Relaxed structures from a DFT study of these cases:
- (3-aminopropyl)triethoxysilane adsorbed on bare TiN(100)
- the reaction APTES → Si(OEt)2(C3H8N)* + OEt* (APTES = (3-aminopropyl)triethoxysilane) on bare TiN(100)
- the reaction APTES → C9H22NO3Si* + H* (by C-H scission, with the H going to the surface's N; APTES = (3-aminopropyl)triethoxysilane) on bare TiN(100)
- the reaction APTES → C9H22NO3Si* + H* (by N-H scission, with the H going to the surface's N; APTES = (3-aminopropyl)triethoxysilane) on bare TiN(100)

They can include metastable forms and reference structures, such as a clean host or a free molecule. Learned potentials proposed many of the starting structures, and made any amorphous part.

A slab (C9H23N53O3SiTi52), relaxed in r2SCAN+rVV10 with the first 52 atoms held:
141
Lattice="10.77 0 0 0 10.77 0 0 0 30" pbc="T T F"
N 0 0 6
Ti 2.071 0.414 6
N 4.142 0.828 6
Ti 6.214 1.243 6
N 8.285 1.657 6
Ti 10.356 2.071 6
N 1.657 2.485 6
Ti 3.728 2.9 6
N 5.799 3.314 6
Ti 7.87 3.728 6
N 9.942 4.142 6
Ti 1.243 4.557 6
N 3.314 4.971 6
Ti 5.385 5.385 6
N 7.456 5.799 6
Ti 9.527 6.214 6
N 0.828 6.628 6
Ti 2.9 7.042 6
N 4.971 7.456 6
Ti 7.042 7.87 6
N 9.113 8.285 6
Ti 0.414 8.699 6
N 2.485 9.113 6
Ti 4.557 9.527 6
N 6.628 9.942 6
Ti 8.699 10.356 6
Ti 0 0 8.112
N 2.071 0.414 8.112
Ti 4.142 0.828 8.112
N 6.214 1.243 8.112
Ti 8.285 1.657 8.112
N 10.356 2.071 8.112
Ti 1.657 2.485 8.112
N 3.728 2.9 8.112
Ti 5.799 3.314 8.112
N 7.87 3.728 8.112
Ti 9.942 4.142 8.112
N 1.243 4.557 8.112
Ti 3.314 4.971 8.112
N 5.385 5.385 8.112
Ti 7.456 5.799 8.112
N 9.527 6.214 8.112
Ti 0.828 6.628 8.112
N 2.9 7.042 8.112
Ti 4.971 7.456 8.112
N 7.042 7.87 8.112
Ti 9.113 8.285 8.112
N 0.414 8.699 8.112
Ti 2.485 9.113 8.112
N 4.557 9.527 8.112
Ti 6.628 9.942 8.112
N 8.699 10.356 8.112
Ti 2.065 0.429 10.221
N 4.142 0.826 10.234
Ti 6.21 1.243 10.223
N 8.292 1.658 10.239
Ti 10.394 2.073 10.242
Ti 3.692 2.889 10.243
N 5.794 3.312 10.238
Ti 7.874 3.734 10.215
N 9.942 4.146 10.242
Ti 1.241 4.557 10.227
N 3.313 4.969 10.242
Ti 5.387 5.381 10.216
N 7.46 5.798 10.229
Ti 9.536 6.228 10.232
Ti 2.884 7.035 10.231
N 4.973 7.453 10.234
Ti 7.06 7.867 10.222
N 9.113 8.284 10.241
Ti 0.401 8.693 10.241
N 2.483 9.113 10.228
Ti 4.556 9.527 10.219
N 6.634 9.94 10.233
Ti 8.714 10.345 10.235
N 0.002 10.769 10.222
N 1.656 2.492 10.285
N 0.827 6.625 10.253
Ti 4.243 0.827 12.219
Ti 8.264 1.669 12.227
Ti 5.806 3.325 12.23
Ti 9.913 4.15 12.233
Ti 3.336 4.99 12.236
Ti 7.45 5.789 12.222
Ti 4.99 7.451 12.22
Ti 2.521 9.019 12.204
Ti 6.649 9.937 12.225
Ti 10.686 10.75 12.219
Ti 0.818 6.632 12.305
Ti 9.097 8.255 12.303
N 2.1 0.341 12.39
N 6.222 1.246 12.402
N 10.348 2.071 12.382
N 3.736 2.895 12.394
N 7.868 3.731 12.394
N 1.236 4.575 12.405
N 5.389 5.382 12.395
N 9.517 6.202 12.365
N 2.918 7.035 12.393
N 7.034 7.861 12.376
N 0.411 8.705 12.351
N 4.566 9.521 12.391
N 8.688 10.36 12.392
Ti 1.615 2.63 12.469
H 2.049 0.733 13.368
H 1.284 10.117 14.38
H 10.326 10.514 14.449
N 1.695 2.142 14.49
O 9.176 8.175 14.635
H 8.084 5.717 14.694
O 0.876 7.209 14.708
H 7.153 8.078 14.784
H 2.584 2.345 14.94
H 2.805 6.566 14.855
H 10.463 2.02 15.018
C 0.42 10.152 15.044
H 1.29 4.62 15.238
Si 10.656 8.384 15.343
C 8.005 7.768 15.388
C 0.677 1.875 15.485
C 1.937 6.646 15.514
C 7.987 6.278 15.63
C 0.677 0.456 16.107
C 1.525 5.302 16.059
H 7.046 5.99 16.105
H 0.732 2.592 16.321
H 8.813 5.973 16.274
H 2.198 7.345 16.317
H 7.997 8.314 16.334
H 1.642 0.28 16.597
H 2.344 4.863 16.635
H 0.653 5.397 16.709
H 10.677 0.426 16.888
O 10.408 8.053 16.925
H 1.189 9.134 17.787
C 0.428 8.394 18.057
H 0.948 7.49 18.394
H 9.806 9.842 18.83
C 10.308 8.93 19.155
H 9.548 8.193 19.419
H 0.127 9.156 20.046

A slab (C9H23N53O3SiTi52), relaxed in r2SCAN+rVV10 with the first 52 atoms held:
141
Lattice="10.77 0 0 0 10.77 0 0 0 30" pbc="T T F"
N 0 0 6
Ti 2.071 0.414 6
N 4.142 0.828 6
Ti 6.214 1.243 6
N 8.285 1.657 6
Ti 10.356 2.071 6
N 1.657 2.485 6
Ti 3.728 2.9 6
N 5.799 3.314 6
Ti 7.87 3.728 6
N 9.942 4.142 6
Ti 1.243 4.557 6
N 3.314 4.971 6
Ti 5.385 5.385 6
N 7.456 5.799 6
Ti 9.527 6.214 6
N 0.828 6.628 6
Ti 2.9 7.042 6
N 4.971 7.456 6
Ti 7.042 7.87 6
N 9.113 8.285 6
Ti 0.414 8.699 6
N 2.485 9.113 6
Ti 4.557 9.527 6
N 6.628 9.942 6
Ti 8.699 10.356 6
Ti 0 0 8.112
N 2.071 0.414 8.112
Ti 4.142 0.828 8.112
N 6.214 1.243 8.112
Ti 8.285 1.657 8.112
N 10.356 2.071 8.112
Ti 1.657 2.485 8.112
N 3.728 2.9 8.112
Ti 5.799 3.314 8.112
N 7.87 3.728 8.112
Ti 9.942 4.142 8.112
N 1.243 4.557 8.112
Ti 3.314 4.971 8.112
N 5.385 5.385 8.112
Ti 7.456 5.799 8.112
N 9.527 6.214 8.112
Ti 0.828 6.628 8.112
N 2.9 7.042 8.112
Ti 4.971 7.456 8.112
N 7.042 7.87 8.112
Ti 9.113 8.285 8.112
N 0.414 8.699 8.112
Ti 2.485 9.113 8.112
N 4.557 9.527 8.112
Ti 6.628 9.942 8.112
N 8.699 10.356 8.112
Ti 2.075 0.396 10.235
N 4.139 0.826 10.24
Ti 6.199 1.244 10.224
N 8.283 1.654 10.235
Ti 10.363 2.046 10.23
N 1.658 2.488 10.234
Ti 3.733 2.878 10.229
N 5.798 3.312 10.234
Ti 7.868 3.731 10.209
N 9.941 4.143 10.236
Ti 1.238 4.585 10.234
N 3.313 4.97 10.234
Ti 5.379 5.378 10.208
N 7.459 5.801 10.233
Ti 9.543 6.242 10.23
Ti 2.874 7.053 10.228
N 4.972 7.457 10.233
Ti 7.067 7.874 10.235
N 2.48 9.11 10.227
Ti 4.538 9.542 10.234
N 6.628 9.942 10.236
Ti 8.72 10.343 10.221
N 0.825 6.64 10.255
N 9.12 8.29 10.254
Ti 0.414 8.701 10.256
N 0.006 10.762 10.253
Ti 8.263 1.661 12.221
Ti 1.663 2.516 12.217
Ti 5.799 3.319 12.228
Ti 9.925 4.119 12.222
Ti 3.333 4.978 12.225
Ti 7.453 5.775 12.22
Ti 5.004 7.438 12.212
Ti 2.588 9.114 12.242
Ti 6.608 9.953 12.222
Ti 10.749 0.105 12.328
N 2.07 0.44 12.321
Ti 4.157 0.837 12.324
N 9.507 6.198 12.35
Ti 0.838 6.528 12.333
Ti 9.002 8.28 12.316
N 8.674 10.367 12.332
N 6.22 1.249 12.398
N 10.344 2.086 12.402
N 3.73 2.909 12.399
N 7.862 3.729 12.387
N 1.243 4.544 12.406
N 5.389 5.378 12.387
N 2.929 7.033 12.353
N 7.033 7.863 12.403
N 4.574 9.518 12.376
N 0.461 8.702 12.665
H 2.292 10.173 14.161
O 0.711 6.901 14.401
H 3.154 8.622 14.447
Si 0.24 8.654 14.419
O 10.708 10.471 14.371
O 9.34 8.382 14.618
N 4.082 0.793 14.689
H 2.454 4.777 14.726
H 3.348 1.475 14.865
H 0.08 2.307 14.944
H 6.735 8.028 14.922
C 2.712 9.507 14.929
H 8.977 0.635 14.953
H 4.953 1.239 14.964
H 8.688 6.46 14.997
H 0.105 5.168 15.311
C 9.972 0.388 15.357
C 0.827 5.982 15.469
C 8.717 7.441 15.491
H 4.785 9.792 15.543
C 3.848 10.352 15.525
C 2.228 5.413 15.587
H 2.973 6.21 15.64
C 10.697 1.645 15.8
C 7.326 7.926 15.835
C 1.533 9.032 15.794
H 0.901 1.396 16.231
H 9.801 10.492 16.214
H 7.374 8.896 16.335
H 0.554 6.477 16.408
H 9.316 7.338 16.402
H 1.829 8.192 16.424
H 1.204 9.844 16.448
H 2.309 4.796 16.486
H 6.829 7.214 16.498
H 10.116 2.182 16.555
H 3.607 10.633 16.557
